Relaxed structures: Pnma BaSi2O5(100) on P63/mmc LiO(10-10)

2 cells of BaSi2O5(100) on 3 of LiO(10-10), with [010] along [0001]; the film is strained by +1.5% and −1.2% in the plane and +0.0% along its normal. The learned potential PET-MAD placed the film on the substrate, for up to three pairs of terminations. DFT then relaxed up to 6 Å on each side of the interface, with the rest of the substrate held and the rest of the film rigid, and the same atoms of each slab alone.

The interface (12 Ba, 72 Li, 132 O and 24 Si atoms), relaxed in r2SCAN+rVV10:
240
Lattice="0 7.5624 0 -9.3014 0 0 0 0 50.4" pbc="T T F"
Li -7.741 5.667 7.197
Li -4.641 5.667 7.197
Li -1.54 5.667 7.197
O -9.292 4.896 7.917
O -6.191 4.896 7.917
O -3.091 4.896 7.917
O -9.291 6.44 7.911
O -6.191 6.44 7.911
O -3.09 6.44 7.911
Li -7.753 0.038 8.883
Li -4.652 0.038 8.883
Li -1.552 0.038 8.883
Li -7.757 3.739 8.889
Li -4.657 3.739 8.889
Li -1.556 3.739 8.889
O -6.2 1.125 9.633
O -3.1 1.125 9.633
O 0.001 1.125 9.633
O -6.201 2.65 9.631
O -3.101 2.65 9.631
O 0 2.65 9.631
Li -9.299 5.669 9.702
Li -6.198 5.669 9.702
Li -3.098 5.669 9.702
Li -7.75 1.89 10.53
Li -4.65 1.89 10.53
Li -1.549 1.89 10.53
O -7.749 4.907 10.574
O -4.648 4.907 10.574
O -1.548 4.907 10.574
O -7.749 6.433 10.571
O -4.649 6.433 10.571
O -1.548 6.433 10.571
Li -6.2 0.026 11.456
Li -3.1 0.026 11.456
Li 0.001 0.026 11.456
Li -6.204 3.757 11.46
Li -3.103 3.757 11.46
Li -0.003 3.757 11.46
O -7.751 1.121 12.344
O -4.651 1.121 12.344
O -1.55 1.121 12.344
O -7.751 2.66 12.344
O -4.651 2.66 12.344
O -1.55 2.66 12.344
Li -7.751 5.672 12.344
Li -4.651 5.672 12.344
Li -1.55 5.672 12.344
Li -6.201 1.891 13.239
Li -3.1 1.891 13.239
Li 0 1.891 13.239
O -6.201 4.902 13.239
O -3.1 4.902 13.239
O 0 4.902 13.239
O -6.201 6.441 13.239
O -3.1 6.441 13.239
O 0 6.441 13.239
Li -7.751 0 14.134
Li -4.651 0 14.134
Li -1.55 0 14.134
Li -7.751 3.781 14.134
Li -4.651 3.781 14.134
Li -1.55 3.781 14.134
O -6.201 1.121 15.029
O -3.1 1.121 15.029
O 0 1.121 15.029
O -6.201 2.66 15.029
O -3.1 2.66 15.029
O 0 2.66 15.029
Li -6.201 5.672 15.029
Li -3.1 5.672 15.029
Li 0 5.672 15.029
Li -7.751 1.891 15.924
Li -4.651 1.891 15.924
Li -1.55 1.891 15.924
O -7.751 4.902 15.924
O -4.651 4.902 15.924
O -1.55 4.902 15.924
O -7.751 6.441 15.924
O -4.651 6.441 15.924
O -1.55 6.441 15.924
Li -6.201 0 16.819
Li -3.1 0 16.819
Li 0 0 16.819
Li -6.201 3.781 16.819
Li -3.1 3.781 16.819
Li 0 3.781 16.819
O -7.751 1.121 17.714
O -4.651 1.121 17.714
O -1.55 1.121 17.714
O -7.751 2.66 17.714
O -4.651 2.66 17.714
O -1.55 2.66 17.714
Li -7.751 5.672 17.714
Li -4.651 5.672 17.714
Li -1.55 5.672 17.714
Li -0.005 1.9 18.55
Li -6.197 1.88 18.584
Li -3.099 1.897 18.568
O -9.289 6.44 18.644
O -3.113 6.436 18.65
O -9.285 4.916 18.653
O -6.204 4.901 18.731
O -3.118 4.912 18.656
O -6.202 6.422 18.692
Li -7.724 0.03 19.489
Li -4.675 0.019 19.507
Li -7.735 3.724 19.47
Li -4.668 3.726 19.5
Li -1.556 3.854 19.506
Li -1.556 7.516 19.486
O -6.201 1.109 20.338
O -3.14 1.147 20.287
O -9.267 1.158 20.253
O -6.201 2.637 20.34
O -9.267 2.68 20.321
O -3.139 2.673 20.339
Li -3.144 5.63 20.539
Li -9.263 5.654 20.519
Li -6.207 5.538 20.68
Li -1.554 1.936 21.081
Li -7.713 1.983 21.27
Li -4.691 1.965 21.299
O -1.548 4.903 21.33
O -1.541 6.423 21.352
O -7.784 6.43 21.566
O -4.633 6.419 21.566
O -7.799 4.919 21.701
O -4.633 4.903 21.68
Li -3.022 0.137 21.93
Li -0.046 0.186 21.89
Li -6.215 0.068 22.061
Li -0.09 3.672 22.067
Li -3.035 3.655 22.179
O -1.506 1.1 22.727
Li -6.239 3.839 22.828
O -7.858 1.061 22.906
O -1.542 2.606 22.878
O -4.592 1.034 22.985
O -7.829 2.571 23.117
O -4.585 2.557 23.103
Li -2.934 1.662 23.938
Li -0.137 1.937 23.926
Li -6.242 1.614 23.954
Ba -8.556 6.027 24.322
Ba -4.058 6.051 24.379
O -6.397 4.516 24.814
O -1.837 4.667 24.932
O -2.256 0.158 25.142
O -6.55 7.481 25.104
O -5.607 2.219 25.889
O -0.926 2.292 25.868
Si -5.926 3.801 26.151
Si -1.308 3.872 26.18
Si -1.453 0.796 26.323
Si -6.022 0.708 26.359
O -4.546 4.533 26.67
O -9.194 4.555 26.659
O -0.072 7.555 26.722
O -4.671 7.549 26.895
O -6.878 3.815 27.48
O -2.226 3.798 27.537
O -7.049 0.878 27.615
O -2.33 0.908 27.7
Si -8.395 0.046 28.048
Si -8.258 4.519 27.998
Si -3.613 4.521 28.021
Si -3.657 0.056 28.159
O -7.887 6.081 28.318
O -3.191 6.067 28.384
O -8.804 3.831 29.311
O -4.201 3.837 29.318
O -8.983 0.654 29.379
O -4.232 0.674 29.492
Ba -6.35 2.299 29.962
Ba -1.699 2.299 29.962
Ba -8.953 6.082 31.132
Ba -4.302 6.082 31.132
O -6.464 0.09 31.695
O -1.813 0.09 31.695
O -6.461 4.507 31.693
O -1.81 4.507 31.693
O -7.45 2.3 32.704
O -2.799 2.3 32.704
Si -7.012 0.757 33.017
Si -2.361 0.757 33.017
Si -7.009 3.844 33.016
Si -2.359 3.844 33.016
O -8.362 4.615 33.52
O -3.712 4.615 33.52
O -8.366 7.55 33.52
O -3.716 7.55 33.52
O -6.04 0.832 34.33
O -1.389 0.832 34.33
O -6.037 3.768 34.328
O -1.387 3.768 34.328
Si -4.685 0.063 34.834
Si -0.034 0.063 34.834
Si -4.683 4.538 34.833
Si -0.032 4.538 34.833
O -5.12 6.081 35.147
O -0.469 6.081 35.147
O -8.789 0.729 36.156
O -4.138 0.729 36.156
O -8.79 3.87 36.155
O -4.14 3.87 36.155
Ba -6.627 2.301 36.719
Ba -1.977 2.301 36.719
Ba -8.675 6.081 37.888
Ba -4.024 6.081 37.888
O -6.516 0.093 38.453
O -1.866 0.093 38.453
O -6.516 4.509 38.456
O -1.865 4.509 38.456
O -5.528 2.3 39.474
O -0.877 2.3 39.474
Si -5.958 0.747 39.772
Si -1.307 0.747 39.772
Si -5.956 3.853 39.773
Si -1.306 3.853 39.773
O -9.257 4.616 40.285
O -4.607 4.616 40.285
O -9.261 7.543 40.286
O -4.61 7.543 40.286
O -6.935 0.807 41.083
O -2.285 0.807 41.083
O -6.932 3.796 41.086
O -2.281 3.796 41.086
Si -8.302 0.045 41.618
Si -3.651 0.045 41.618
Si -8.301 4.555 41.62
Si -3.65 4.555 41.62
O -7.847 6.082 41.907
O -3.197 6.082 41.907
O -8.832 0.829 42.876
O -4.181 0.829 42.876
O -8.83 3.775 42.879
O -4.179 3.775 42.879
Ba -6.278 2.302 43.219
Ba -1.627 2.302 43.219

The strained slab of Pnma BaSi2O5(100) alone (12 Ba, 60 O and 24 Si atoms), relaxed in r2SCAN+rVV10:
96
Lattice="0 7.5624 0 -9.3014 0 0 0 0 32" pbc="T T F"
Ba -8.641 6.087 6.718
Ba -3.99 6.087 6.718
O -6.547 0 7.055
O -1.896 0 7.055
O -6.549 4.611 7.055
O -1.898 4.611 7.055
O -5.543 2.306 8.015
O -0.893 2.306 8.015
Si -6.01 0.784 8.312
Si -1.36 0.784 8.312
Si -6.013 3.827 8.312
Si -1.362 3.827 8.312
O -9.297 0.013 8.842
O -4.646 0.013 8.842
O -9.3 4.599 8.843
O -4.649 4.6 8.843
O -6.969 0.851 9.643
O -2.319 0.851 9.643
O -6.973 3.759 9.642
O -2.322 3.758 9.642
Si -8.314 0.075 10.15
Si -3.664 0.075 10.15
Si -8.316 4.535 10.15
Si -3.666 4.535 10.15
O -7.869 6.086 10.435
O -3.219 6.086 10.435
O -8.879 0.724 11.472
O -4.228 0.724 11.472
O -8.881 3.888 11.472
O -4.23 3.887 11.472
Ba -6.359 2.305 12.036
Ba -1.708 2.305 12.036
Ba -8.963 6.087 13.206
Ba -4.312 6.087 13.206
O -6.473 0.095 13.769
O -1.823 0.095 13.769
O -6.471 4.513 13.767
O -1.82 4.513 13.767
O -7.459 2.305 14.777
O -2.808 2.305 14.777
Si -7.021 0.762 15.091
Si -2.37 0.762 15.091
Si -7.019 3.849 15.09
Si -2.368 3.849 15.09
O -8.372 4.62 15.594
O -3.721 4.62 15.594
O -8.376 7.555 15.593
O -3.725 7.555 15.593
O -6.049 0.837 16.403
O -1.398 0.837 16.403
O -6.047 3.774 16.402
O -1.396 3.774 16.402
Si -4.694 0.068 16.907
Si -0.044 0.068 16.907
Si -4.693 4.543 16.906
Si -0.042 4.543 16.906
O -5.129 6.086 17.221
O -0.479 6.086 17.221
O -8.798 0.735 18.229
O -4.147 0.735 18.229
O -8.8 3.875 18.229
O -4.149 3.875 18.229
Ba -6.637 2.306 18.793
Ba -1.986 2.306 18.793
Ba -8.685 6.086 19.961
Ba -4.034 6.086 19.961
O -6.526 0.099 20.527
O -1.875 0.099 20.527
O -6.525 4.515 20.53
O -1.875 4.515 20.53
O -5.537 2.305 21.547
O -0.887 2.305 21.547
Si -5.967 0.752 21.845
Si -1.317 0.752 21.845
Si -5.966 3.859 21.847
Si -1.315 3.859 21.847
O -9.267 4.621 22.359
O -4.616 4.621 22.359
O -9.27 7.548 22.359
O -4.62 7.548 22.359
O -6.945 0.812 23.156
O -2.294 0.812 23.156
O -6.941 3.801 23.16
O -2.291 3.801 23.16
Si -8.312 0.05 23.692
Si -3.661 0.05 23.692
Si -8.31 4.56 23.693
Si -3.66 4.56 23.693
O -7.857 6.087 23.98
O -3.206 6.087 23.98
O -8.841 0.835 24.95
O -4.19 0.835 24.95
O -8.839 3.78 24.953
O -4.189 3.78 24.953
Ba -6.287 2.307 25.293
Ba -1.637 2.307 25.293
